Relaxed structures from a DFT study of Al on W's site in free-standing monolayer 2H-WSe2

They can include metastable forms and reference structures, such as a clean host or a free molecule. Learned potentials proposed many of the starting structures, and made any amorphous part.

A slab (AlSe72W35, charge +1), relaxed in HSE06:
108
Lattice="19.7233 0 0 -9.8616 17.0809 0 0 0 19" pbc="T T F"
Se 3.295 1.904 7.847
Se 6.586 1.9 7.837
Se 9.865 1.899 7.832
Se 13.154 1.896 7.837
Se 8.224 4.745 7.836
Se 11.51 4.742 7.841
Se 14.797 4.74 7.837
Se -1.646 4.817 7.797
Se 1.658 4.802 7.814
Se 4.939 4.753 7.837
Se -3.293 7.603 7.841
Se 0.003 7.613 7.84
Se 3.294 7.606 7.833
Se 6.579 7.589 7.834
Se 9.865 7.586 7.837
Se 13.149 7.588 7.832
Se -4.928 10.433 7.835
Se -1.644 10.444 7.832
Se 1.638 10.441 7.834
Se 4.922 10.425 7.833
Se 8.215 10.427 7.837
Se 11.509 10.428 7.837
Se 6.532 13.244 7.814
Se -6.548 13.26 7.817
Se -3.282 13.282 7.841
Se -0.005 13.283 7.832
Se 3.27 13.272 7.84
Se 9.86 13.275 7.847
Se -4.896 16.121 7.817
Se -1.638 16.131 7.835
Se 1.631 16.131 7.841
Se 4.866 16.098 7.797
Se 16.479 1.873 7.875
Se 0.003 1.978 7.88
Se -8.196 16.118 7.872
Se 8.149 16.088 7.878
W 9.856 0.007 9.5
W 8.229 2.847 9.499
W 11.509 2.837 9.5
W 14.794 2.845 9.5
W 4.946 2.855 9.499
W -1.642 3.006 9.501
W 1.697 2.958 9.5
W -3.281 5.697 9.5
W -0.004 5.71 9.5
W 3.293 5.716 9.499
W 6.581 5.696 9.499
W 9.865 5.692 9.5
W 13.159 5.695 9.5
W 4.936 8.538 9.5
W 8.218 8.534 9.5
W 11.511 8.531 9.5
W 14.783 8.541 9.5
W -1.645 8.556 9.5
W 1.651 8.552 9.5
W -6.566 11.381 9.5
W -3.284 11.381 9.5
W -0.004 11.39 9.5
W 3.281 11.375 9.5
W 6.558 11.37 9.5
W 9.862 11.37 9.5
W 8.149 14.132 9.499
W -8.165 14.16 9.499
W -4.93 14.234 9.5
W -1.637 14.234 9.5
W 1.629 14.227 9.5
W 4.915 14.229 9.5
W 6.438 16.999 9.499
Al -9.857 17.078 9.498
W -6.485 17.071 9.499
W -3.277 17.077 9.499
W 3.287 17.074 9.5
Se 16.479 1.873 11.126
Se 0.003 1.979 11.119
Se -8.196 16.119 11.126
Se 8.151 16.089 11.119
Se 3.295 1.904 11.152
Se 6.585 1.9 11.162
Se 9.865 1.899 11.167
Se 13.154 1.896 11.163
Se 8.224 4.745 11.163
Se 11.51 4.742 11.159
Se 14.797 4.741 11.163
Se -1.646 4.818 11.203
Se 1.658 4.802 11.185
Se 4.939 4.753 11.162
Se -3.293 7.603 11.159
Se 0.003 7.613 11.159
Se 3.294 7.605 11.166
Se 6.579 7.588 11.165
Se 9.864 7.586 11.163
Se 13.149 7.588 11.168
Se -4.928 10.433 11.164
Se -1.644 10.444 11.168
Se 1.638 10.441 11.166
Se 4.922 10.425 11.166
Se 8.214 10.426 11.162
Se 11.509 10.428 11.162
Se 6.532 13.244 11.185
Se -6.548 13.26 11.183
Se -3.282 13.282 11.158
Se -0.005 13.283 11.168
Se 3.27 13.272 11.159
Se 9.86 13.275 11.152
Se -4.896 16.121 11.182
Se -1.638 16.131 11.164
Se 1.631 16.131 11.159
Se 4.867 16.098 11.203

A slab (AlSe72W35, net moment 3 μB), relaxed in HSE06:
108
Lattice="19.7233 0 0 -9.8616 17.0809 0 0 0 19" pbc="T T F"
Se 6.58 1.897 7.838
Se 9.862 1.899 7.835
Se 13.144 1.897 7.838
Se 4.933 4.749 7.838
Se 8.219 4.745 7.839
Se 11.505 4.745 7.839
Se 14.79 4.749 7.838
Se -1.651 4.795 7.813
Se 1.651 4.795 7.813
Se -3.291 7.602 7.836
Se 0 7.606 7.841
Se 3.291 7.602 7.836
Se 6.576 7.59 7.835
Se 9.862 7.59 7.839
Se 13.147 7.591 7.836
Se -4.924 10.43 7.837
Se -1.641 10.44 7.834
Se 1.64 10.44 7.834
Se 4.923 10.43 7.836
Se 8.215 10.434 7.839
Se 11.508 10.434 7.839
Se -6.535 13.254 7.814
Se -3.275 13.278 7.841
Se 0 13.281 7.834
Se 3.274 13.277 7.841
Se 6.535 13.253 7.813
Se -4.884 16.113 7.813
Se -1.633 16.129 7.837
Se 1.633 16.129 7.836
Se 4.884 16.113 7.813
Se 3.283 1.895 7.856
Se 16.441 1.895 7.857
Se 0 1.952 7.876
Se 9.862 13.29 7.856
Se -8.171 16.104 7.877
Se 8.171 16.104 7.876
Al -0.001 0 9.498
W 9.861 0.003 9.5
W 8.222 2.845 9.5
W 11.502 2.845 9.5
W 4.94 2.852 9.5
W 14.783 2.852 9.5
W -1.673 2.955 9.5
W 1.673 2.954 9.5
W -3.287 5.71 9.5
W 0 5.706 9.5
W 3.287 5.709 9.5
W 6.575 5.697 9.5
W 9.861 5.693 9.5
W 13.148 5.697 9.5
W 4.933 8.538 9.5
W 8.215 8.538 9.5
W 11.508 8.538 9.5
W 14.789 8.539 9.5
W -1.647 8.55 9.5
W 1.647 8.55 9.5
W -6.561 11.379 9.5
W -3.281 11.379 9.5
W 0 11.387 9.5
W 3.28 11.379 9.5
W 6.56 11.379 9.5
W 9.861 11.376 9.5
W -8.14 14.155 9.5
W -4.92 14.228 9.5
W -1.634 14.232 9.5
W 1.633 14.232 9.5
W 4.92 14.227 9.5
W 8.139 14.154 9.5
W -6.467 17.052 9.5
W -3.274 17.072 9.5
W 3.273 17.072 9.5
W 6.466 17.052 9.5
Se 3.282 1.895 11.144
Se 16.441 1.895 11.143
Se 0 1.952 11.123
Se 9.861 13.29 11.144
Se -8.172 16.105 11.122
Se 8.172 16.104 11.123
Se 6.58 1.897 11.161
Se 9.862 1.899 11.164
Se 13.144 1.897 11.161
Se 4.933 4.749 11.161
Se 8.219 4.745 11.16
Se 11.505 4.745 11.16
Se 14.79 4.749 11.161
Se -1.651 4.795 11.186
Se 1.651 4.795 11.186
Se -3.291 7.602 11.163
Se 0 7.606 11.159
Se 3.291 7.602 11.163
Se 6.576 7.59 11.164
Se 9.861 7.59 11.161
Se 13.147 7.59 11.165
Se -4.924 10.43 11.164
Se -1.641 10.44 11.166
Se 1.64 10.44 11.166
Se 4.923 10.429 11.163
Se 8.215 10.433 11.162
Se 11.508 10.434 11.162
Se -6.535 13.254 11.187
Se -3.275 13.278 11.159
Se 0 13.281 11.166
Se 3.274 13.277 11.159
Se 6.535 13.253 11.187
Se -4.884 16.113 11.187
Se -1.633 16.13 11.164
Se 1.632 16.129 11.164
Se 4.884 16.113 11.187

A slab (AlSe72W35, net moment 1 μB), relaxed in HSE06:
108
Lattice="19.7233 0 0 -9.8616 17.0809 0 0 0 19" pbc="T T F"
Se 6.58 1.897 7.838
Se 9.862 1.899 7.835
Se 13.143 1.897 7.839
Se 4.934 4.75 7.838
Se 8.219 4.745 7.839
Se 11.505 4.745 7.839
Se 14.79 4.749 7.838
Se -1.651 4.794 7.813
Se 1.651 4.794 7.814
Se -3.291 7.602 7.836
Se 0 7.606 7.841
Se 3.291 7.602 7.836
Se 6.576 7.59 7.835
Se 9.862 7.59 7.839
Se 13.147 7.591 7.835
Se -4.924 10.43 7.837
Se -1.641 10.44 7.834
Se 1.64 10.44 7.834
Se 4.923 10.429 7.836
Se 8.215 10.433 7.839
Se 11.508 10.434 7.839
Se -6.535 13.254 7.814
Se -3.275 13.278 7.841
Se 0 13.281 7.834
Se 3.274 13.277 7.841
Se 6.534 13.253 7.814
Se -4.885 16.113 7.814
Se -1.633 16.129 7.836
Se 1.632 16.129 7.837
Se 4.883 16.112 7.814
Se 3.285 1.896 7.854
Se 16.441 1.895 7.856
Se 0 1.95 7.878
Se 9.862 13.289 7.856
Se -8.173 16.105 7.878
Se 8.169 16.103 7.877
W 9.861 0.003 9.5
Al 19.72 -0.001 9.499
W 8.222 2.845 9.5
W 11.502 2.845 9.5
W 4.94 2.852 9.5
W 14.783 2.852 9.5
W -1.674 2.955 9.5
W 1.677 2.952 9.5
W -3.287 5.71 9.5
W 0 5.706 9.499
W 3.287 5.71 9.499
W 6.575 5.697 9.499
W 9.862 5.693 9.5
W 13.148 5.697 9.5
W 1.647 8.55 9.5
W 4.933 8.538 9.5
W 8.215 8.538 9.5
W 11.508 8.538 9.5
W 14.79 8.539 9.5
W -1.647 8.55 9.5
W -6.561 11.379 9.5
W -3.281 11.379 9.5
W 0 11.387 9.5
W 3.28 11.379 9.5
W 6.56 11.378 9.5
W 9.861 11.376 9.5
W -8.14 14.153 9.5
W -4.921 14.228 9.5
W -1.634 14.232 9.5
W 1.633 14.232 9.5
W 4.919 14.227 9.5
W 8.14 14.153 9.5
W -6.466 17.057 9.5
W -3.273 17.072 9.5
W 3.272 17.072 9.5
W 6.466 17.053 9.5
Se 3.284 1.896 11.145
Se 16.441 1.895 11.144
Se 0 1.95 11.122
Se 9.861 13.289 11.145
Se -8.174 16.106 11.121
Se 8.169 16.103 11.123
Se 6.58 1.897 11.161
Se 9.862 1.899 11.164
Se 13.143 1.897 11.161
Se 4.934 4.75 11.161
Se 8.219 4.745 11.16
Se 11.505 4.745 11.16
Se 14.79 4.75 11.161
Se -1.651 4.795 11.186
Se 1.651 4.794 11.185
Se -3.291 7.602 11.163
Se 0 7.606 11.158
Se 3.291 7.602 11.163
Se 6.576 7.59 11.164
Se 9.862 7.59 11.161
Se 13.147 7.591 11.164
Se -4.924 10.43 11.163
Se -1.641 10.44 11.165
Se 1.64 10.44 11.165
Se 4.923 10.429 11.163
Se 8.215 10.433 11.162
Se 11.508 10.433 11.162
Se -6.535 13.254 11.187
Se -3.275 13.278 11.159
Se 0 13.281 11.166
Se 3.274 13.277 11.159
Se 6.534 13.253 11.186
Se -4.885 16.113 11.186
Se -1.633 16.129 11.163
Se 1.632 16.129 11.163
Se 4.883 16.113 11.186

A slab (AlSe72W35, net moment 1 μB), relaxed in HSE06:
108
Lattice="19.7233 0 0 -9.8616 17.0809 0 0 0 19" pbc="T T F"
Se 6.58 1.897 7.839
Se 9.862 1.9 7.836
Se 13.144 1.897 7.838
Se 8.219 4.745 7.839
Se 11.505 4.745 7.839
Se -1.651 4.795 7.813
Se 1.651 4.794 7.814
Se 4.934 4.75 7.839
Se 14.79 4.75 7.838
Se -3.291 7.603 7.836
Se 0 7.607 7.841
Se 3.291 7.602 7.836
Se 6.576 7.591 7.836
Se 9.862 7.591 7.839
Se 13.147 7.591 7.836
Se -4.924 10.431 7.837
Se -1.641 10.441 7.834
Se 1.64 10.44 7.834
Se 4.923 10.429 7.836
Se 8.215 10.434 7.839
Se 11.508 10.434 7.839
Se -6.535 13.254 7.814
Se -3.275 13.278 7.841
Se 0 13.282 7.834
Se 3.274 13.277 7.841
Se 6.534 13.253 7.813
Se -4.885 16.113 7.814
Se -1.633 16.13 7.836
Se 1.632 16.13 7.836
Se 4.883 16.113 7.813
Se 3.284 1.896 7.855
Se 16.441 1.895 7.856
Se 0 1.95 7.877
Se 9.861 13.29 7.856
Se -8.173 16.106 7.878
Se 8.169 16.103 7.876
W 9.861 0.003 9.5
Al 19.72 -0.001 9.498
W 8.222 2.846 9.5
W 11.502 2.845 9.5
W 4.94 2.852 9.5
W 14.783 2.852 9.499
W -1.673 2.955 9.499
W 1.676 2.953 9.5
W -3.287 5.711 9.5
W 0 5.707 9.5
W 3.287 5.71 9.5
W 6.575 5.697 9.5
W 9.862 5.694 9.5
W 13.148 5.698 9.5
W 4.933 8.539 9.5
W 8.215 8.538 9.5
W 11.508 8.538 9.5
W 14.79 8.539 9.5
W -1.647 8.551 9.5
W 1.647 8.55 9.5
W -6.56 11.38 9.5
W -3.28 11.38 9.5
W 0 11.387 9.5
W 3.28 11.379 9.5
W 6.56 11.379 9.5
W 9.861 11.376 9.5
W -8.14 14.154 9.5
W -4.92 14.228 9.5
W -1.633 14.232 9.5
W 1.633 14.232 9.5
W 4.919 14.227 9.5
W 8.14 14.154 9.5
W -6.466 17.057 9.5
W -3.273 17.072 9.5
W 3.273 17.073 9.499
W 6.466 17.053 9.499
Se 3.284 1.896 11.145
Se 16.441 1.895 11.143
Se 0 1.95 11.122
Se 9.861 13.29 11.144
Se -8.174 16.107 11.121
Se 8.17 16.103 11.122
Se 6.581 1.898 11.162
Se 9.862 1.9 11.164
Se 13.144 1.897 11.161
Se 8.219 4.745 11.161
Se 11.505 4.745 11.16
Se 14.79 4.75 11.161
Se -1.651 4.795 11.186
Se 1.65 4.794 11.186
Se 4.933 4.75 11.162
Se -3.291 7.603 11.163
Se 0 7.607 11.159
Se 3.291 7.602 11.164
Se 6.576 7.591 11.164
Se 9.862 7.591 11.161
Se 13.148 7.591 11.164
Se -4.924 10.43 11.164
Se -1.641 10.44 11.166
Se 1.64 10.44 11.166
Se 4.923 10.43 11.164
Se 8.215 10.434 11.162
Se 11.508 10.434 11.162
Se -6.535 13.254 11.187
Se -3.274 13.278 11.159
Se 0 13.282 11.166
Se 3.274 13.277 11.159
Se 6.534 13.254 11.186
Se -4.885 16.113 11.186
Se -1.632 16.13 11.164
Se 1.633 16.13 11.163
Se 4.884 16.113 11.185

A slab (AlSe72W35, charge -1, net moment 2 μB), relaxed in r2SCAN+rVV10:
108
Lattice="19.7951 0 0 -9.8975 17.143 0 0 0 19" pbc="T T F"
Se 6.596 1.9 7.836
Se 9.898 1.901 7.833
Se 13.199 1.9 7.837
Se -1.654 4.821 7.807
Se 1.655 4.822 7.806
Se 4.945 4.761 7.835
Se 8.246 4.757 7.838
Se 11.549 4.757 7.838
Se 14.851 4.76 7.837
Se -3.303 7.633 7.834
Se 0 7.641 7.837
Se 3.303 7.633 7.834
Se 6.597 7.614 7.835
Se 9.898 7.611 7.835
Se 13.198 7.614 7.834
Se -4.944 10.471 7.83
Se -1.647 10.481 7.831
Se 1.648 10.482 7.832
Se 4.944 10.471 7.831
Se 8.243 10.463 7.84
Se 11.552 10.463 7.839
Se -6.587 13.313 7.829
Se -3.293 13.324 7.838
Se 0.001 13.331 7.831
Se 3.294 13.324 7.839
Se 6.587 13.313 7.831
Se 9.898 13.301 7.823
Se -4.907 16.167 7.807
Se -1.642 16.186 7.835
Se 1.643 16.185 7.836
Se 4.909 16.167 7.81
Se 3.277 1.891 7.862
Se 16.517 1.891 7.863
Se 0.001 1.962 7.885
Se -8.217 16.169 7.869
Se 8.219 16.17 7.871
W 9.898 -0.001 9.5
W 8.249 2.849 9.5
W 11.546 2.849 9.5
W 4.949 2.857 9.5
W 14.846 2.857 9.501
W -1.667 2.981 9.502
W 1.667 2.983 9.501
W -3.296 5.734 9.5
W 0.001 5.738 9.5
W 3.297 5.734 9.5
W 6.594 5.711 9.5
W 9.898 5.709 9.5
W 13.202 5.712 9.5
W -4.95 8.575 9.5
W -1.653 8.585 9.499
W 1.653 8.585 9.5
W 4.95 8.575 9.5
W 8.246 8.559 9.5
W 11.549 8.558 9.5
W -6.58 11.417 9.5
W -3.296 11.419 9.499
W 0 11.432 9.5
W 3.297 11.42 9.501
W 6.581 11.417 9.501
W 9.897 11.413 9.501
W 8.25 14.198 9.502
W 11.547 14.197 9.501
W -4.939 14.283 9.5
W -1.642 14.279 9.5
W 1.643 14.279 9.501
W 4.939 14.283 9.502
W -6.503 17.09 9.5
W -3.293 17.131 9.5
W 3.293 17.132 9.501
W 6.505 17.091 9.502
Al 9.899 17.073 9.501
Se 3.278 1.891 11.138
Se 16.517 1.892 11.141
Se 0.001 1.964 11.119
Se -8.217 16.17 11.132
Se 8.219 16.17 11.133
Se 6.596 1.901 11.163
Se 9.897 1.902 11.167
Se 13.199 1.901 11.165
Se -1.654 4.823 11.194
Se 1.655 4.823 11.194
Se 4.945 4.761 11.164
Se 8.246 4.756 11.162
Se 11.549 4.757 11.162
Se 14.85 4.761 11.164
Se -3.303 7.634 11.166
Se 0 7.642 11.163
Se 3.303 7.633 11.166
Se 6.597 7.613 11.165
Se 9.898 7.611 11.165
Se 13.199 7.614 11.165
Se -4.944 10.471 11.17
Se -1.647 10.481 11.168
Se 1.647 10.481 11.168
Se 4.944 10.471 11.171
Se 8.243 10.462 11.163
Se 11.553 10.463 11.162
Se -6.586 13.313 11.172
Se -3.293 13.324 11.161
Se 0 13.33 11.169
Se 3.293 13.324 11.163
Se 6.587 13.312 11.173
Se 9.898 13.3 11.181
Se -4.907 16.167 11.192
Se -1.642 16.185 11.164
Se 1.642 16.185 11.165
Se 4.908 16.168 11.193

A slab (AlSe72W35, charge -1), relaxed in r2SCAN+rVV10:
108
Lattice="19.7951 0 0 -9.8975 17.143 0 0 0 19" pbc="T T F"
Se 3.315 1.914 7.826
Se 6.611 1.899 7.833
Se 9.905 1.899 7.832
Se 13.211 1.893 7.837
Se -1.646 4.828 7.789
Se 1.655 4.792 7.818
Se 4.953 4.765 7.837
Se 8.254 4.757 7.832
Se 11.558 4.752 7.838
Se 14.86 4.75 7.837
Se -3.301 7.628 7.837
Se 0.005 7.634 7.837
Se 3.303 7.625 7.828
Se 6.601 7.614 7.831
Se 9.902 7.611 7.832
Se 13.203 7.611 7.831
Se -4.946 10.474 7.829
Se -1.651 10.48 7.828
Se 1.644 10.476 7.829
Se 4.942 10.465 7.828
Se 8.244 10.466 7.837
Se 11.555 10.463 7.833
Se -6.593 13.321 7.822
Se -3.301 13.331 7.835
Se -0.007 13.327 7.828
Se 3.285 13.316 7.837
Se 6.573 13.308 7.819
Se 9.894 13.307 7.824
Se -4.936 16.186 7.821
Se -1.649 16.184 7.83
Se 1.638 16.182 7.837
Se 4.89 16.15 7.789
Se 16.549 1.87 7.886
Se -0.004 1.958 7.876
Se -8.261 16.195 7.869
Se 8.197 16.163 7.875
W 3.353 0.018 9.496
W 11.556 2.842 9.498
W 14.856 2.848 9.501
W 1.733 2.928 9.498
W 4.961 2.852 9.497
W 8.259 2.853 9.497
W -1.629 3.019 9.502
W -3.282 5.721 9.5
W -0.009 5.727 9.499
W 3.294 5.733 9.497
W 6.606 5.714 9.496
W 9.904 5.707 9.497
W 13.211 5.709 9.498
W -4.952 8.574 9.498
W -1.649 8.585 9.498
W 1.658 8.58 9.497
W 4.95 8.567 9.497
W 8.249 8.56 9.496
W 11.553 8.559 9.497
W -6.586 11.423 9.496
W -3.298 11.424 9.497
W -0.004 11.427 9.497
W 3.293 11.412 9.497
W 6.576 11.418 9.497
W 9.904 11.415 9.497
W 8.229 14.174 9.498
W 11.55 14.223 9.496
W -4.951 14.284 9.496
W -1.648 14.281 9.497
W 1.635 14.273 9.498
W 4.93 14.282 9.499
W 6.468 17.036 9.501
W -3.291 17.131 9.496
W -0.007 17.139 9.498
W 3.299 17.121 9.499
Al 9.897 17.141 9.494
Se 16.548 1.871 11.117
Se -0.003 1.958 11.123
Se -8.262 16.196 11.121
Se 8.2 16.162 11.122
Se 3.317 1.914 11.168
Se 6.61 1.899 11.16
Se 9.903 1.899 11.164
Se 13.209 1.893 11.162
Se -1.646 4.83 11.211
Se 1.657 4.793 11.178
Se 4.954 4.764 11.156
Se 8.254 4.757 11.161
Se 11.556 4.753 11.158
Se 14.859 4.752 11.162
Se -3.301 7.63 11.16
Se 0.005 7.635 11.159
Se 3.303 7.626 11.166
Se 6.601 7.614 11.162
Se 9.902 7.611 11.161
Se 13.202 7.612 11.164
Se -4.946 10.475 11.164
Se -1.651 10.481 11.166
Se 1.644 10.476 11.165
Se 4.942 10.464 11.166
Se 8.245 10.465 11.156
Se 11.555 10.463 11.16
Se -6.593 13.321 11.17
Se -3.302 13.331 11.158
Se -0.008 13.327 11.166
Se 3.285 13.315 11.159
Se 6.574 13.307 11.177
Se 9.895 13.306 11.17
Se 4.889 16.149 11.211
Se -4.936 16.186 11.171
Se -1.65 16.183 11.164
Se 1.636 16.181 11.159

A slab (AlSe72W35, charge -1, net moment 2 μB), relaxed in HSE06:
108
Lattice="19.7233 0 0 -9.8616 17.0809 0 0 0 19" pbc="T T F"
Se 6.573 1.895 7.84
Se 9.862 1.896 7.836
Se 13.151 1.894 7.84
Se 4.927 4.746 7.839
Se 8.217 4.74 7.841
Se 11.507 4.74 7.841
Se 14.797 4.745 7.84
Se -1.648 4.807 7.811
Se 1.649 4.808 7.81
Se -3.291 7.608 7.837
Se 0 7.616 7.84
Se 3.291 7.608 7.837
Se 6.573 7.587 7.838
Se 9.862 7.584 7.838
Se 13.151 7.587 7.838
Se -4.926 10.435 7.833
Se -1.642 10.445 7.835
Se 1.642 10.445 7.835
Se 4.926 10.434 7.833
Se 8.212 10.425 7.842
Se 11.511 10.425 7.842
Se 9.862 13.25 7.824
Se -6.564 13.266 7.832
Se -3.282 13.277 7.841
Se 0 13.284 7.834
Se 3.282 13.277 7.841
Se 6.563 13.265 7.832
Se -4.888 16.109 7.81
Se -1.636 16.128 7.839
Se 1.636 16.128 7.839
Se 4.889 16.109 7.811
Se 3.268 1.886 7.866
Se 16.456 1.885 7.867
Se 0.001 1.963 7.889
Se -8.187 16.11 7.874
Se 8.184 16.108 7.871
W 9.862 0.001 9.5
W 4.934 2.849 9.5
W 8.22 2.84 9.5
W 11.504 2.84 9.5
W 14.79 2.848 9.5
W -1.662 2.974 9.501
W 1.663 2.976 9.501
W -3.285 5.716 9.5
W 0 5.721 9.5
W 3.286 5.717 9.5
W 6.57 5.692 9.5
W 9.862 5.689 9.5
W 13.154 5.692 9.5
W -4.933 8.545 9.5
W 4.932 8.545 9.5
W 8.216 8.528 9.5
W 11.507 8.528 9.5
W -1.647 8.556 9.5
W 1.647 8.556 9.5
W -6.557 11.376 9.5
W -3.285 11.38 9.5
W 0 11.392 9.5
W 3.285 11.38 9.5
W 6.556 11.376 9.5
W 9.861 11.37 9.5
W 8.221 14.143 9.5
W 11.502 14.143 9.5
W -4.921 14.233 9.5
W -1.637 14.229 9.5
W 1.637 14.229 9.5
W 4.92 14.233 9.5
W -6.476 17.03 9.499
W 6.478 17.029 9.5
Al 9.857 17.013 9.499
W -3.28 17.07 9.5
W 3.28 17.07 9.5
Se 3.269 1.886 11.134
Se 16.456 1.885 11.134
Se 0.001 1.964 11.113
Se -8.187 16.111 11.124
Se 8.186 16.108 11.128
Se 6.573 1.895 11.16
Se 9.862 1.896 11.163
Se 13.15 1.894 11.16
Se 4.927 4.746 11.161
Se 8.217 4.74 11.158
Se 11.507 4.741 11.158
Se 14.797 4.746 11.161
Se -1.648 4.808 11.19
Se 1.649 4.809 11.19
Se -3.291 7.608 11.163
Se 0 7.616 11.16
Se 3.291 7.608 11.163
Se 6.573 7.587 11.162
Se 9.862 7.584 11.161
Se 13.15 7.587 11.162
Se -4.926 10.435 11.166
Se -1.642 10.445 11.164
Se 1.642 10.445 11.164
Se 4.926 10.434 11.166
Se 8.211 10.425 11.158
Se 11.511 10.425 11.157
Se 9.861 13.249 11.175
Se -6.563 13.266 11.167
Se -3.282 13.277 11.158
Se 0 13.284 11.165
Se 3.281 13.277 11.158
Se 6.564 13.265 11.167
Se -4.889 16.109 11.189
Se -1.636 16.128 11.161
Se 1.636 16.128 11.161
Se 4.889 16.109 11.189

A slab (AlSe72W35, charge -1), relaxed in HSE06:
108
Lattice="19.7233 0 0 -9.8616 17.0809 0 0 0 19" pbc="T T F"
Se 3.318 1.918 7.826
Se 6.588 1.9 7.843
Se 9.87 1.896 7.837
Se 13.167 1.89 7.839
Se 8.226 4.744 7.838
Se 11.517 4.738 7.844
Se 14.809 4.733 7.839
Se -1.639 4.822 7.796
Se 1.659 4.786 7.83
Se 4.939 4.759 7.842
Se -3.29 7.607 7.844
Se 0.005 7.616 7.839
Se 3.29 7.608 7.832
Se 6.576 7.59 7.839
Se 9.866 7.585 7.838
Se 13.155 7.585 7.837
Se -4.933 10.443 7.836
Se -1.65 10.449 7.834
Se 1.633 10.444 7.837
Se 4.918 10.428 7.831
Se 8.209 10.424 7.841
Se 11.51 10.426 7.843
Se 9.86 13.248 7.826
Se -6.582 13.283 7.832
Se -3.299 13.292 7.845
Se -0.013 13.286 7.834
Se 3.268 13.269 7.839
Se 6.546 13.251 7.83
Se -4.933 16.14 7.832
Se -1.649 16.132 7.836
Se 1.629 16.127 7.844
Se 4.866 16.09 7.796
Se 16.507 1.857 7.892
Se 0.014 1.975 7.883
Se -8.242 16.146 7.865
Se 8.158 16.081 7.882
W 9.852 0.001 9.5
W 3.336 0.051 9.5
W 8.234 2.849 9.5
W 11.519 2.833 9.5
W 14.807 2.838 9.5
W 1.737 2.914 9.5
W 4.944 2.859 9.5
W -1.599 3.012 9.5
W -3.276 5.701 9.5
W -0.008 5.722 9.5
W 3.291 5.729 9.5
W 6.585 5.697 9.5
W 9.868 5.69 9.5
W 13.168 5.689 9.5
W -4.937 8.549 9.5
W 4.927 8.543 9.5
W 8.221 8.53 9.5
W 11.512 8.525 9.5
W -1.642 8.56 9.5
W 1.65 8.554 9.5
W -6.566 11.39 9.5
W -3.291 11.388 9.5
W -0.011 11.394 9.5
W 3.279 11.375 9.5
W 6.546 11.366 9.5
W 9.858 11.37 9.5
W 8.207 14.12 9.5
W -4.947 14.243 9.5
W -1.646 14.238 9.5
W 1.628 14.223 9.5
W 4.902 14.227 9.5
W 11.486 14.166 9.5
W 6.454 16.959 9.5
Al -9.828 17.061 9.5
W -3.285 17.072 9.5
W 3.287 17.068 9.5
Se 16.507 1.857 11.108
Se 0.014 1.975 11.118
Se -8.242 16.146 11.136
Se 8.158 16.081 11.118
Se 3.318 1.918 11.174
Se 6.588 1.9 11.157
Se 9.87 1.896 11.163
Se 13.167 1.89 11.161
Se 8.226 4.744 11.162
Se 11.517 4.738 11.155
Se 14.808 4.733 11.161
Se -1.639 4.822 11.204
Se 1.659 4.786 11.17
Se 4.939 4.759 11.159
Se -3.29 7.607 11.156
Se 0.005 7.617 11.16
Se 3.29 7.608 11.168
Se 6.576 7.59 11.16
Se 9.866 7.585 11.162
Se 13.155 7.585 11.163
Se -4.933 10.443 11.164
Se -1.65 10.449 11.166
Se 1.633 10.444 11.163
Se 4.918 10.428 11.168
Se 8.209 10.424 11.158
Se 11.51 10.426 11.157
Se 9.86 13.248 11.174
Se -6.582 13.283 11.169
Se -3.299 13.292 11.155
Se -0.012 13.286 11.166
Se 3.268 13.269 11.16
Se 6.546 13.251 11.169
Se -4.933 16.139 11.169
Se -1.649 16.132 11.164
Se 1.629 16.127 11.156
Se 4.866 16.09 11.204
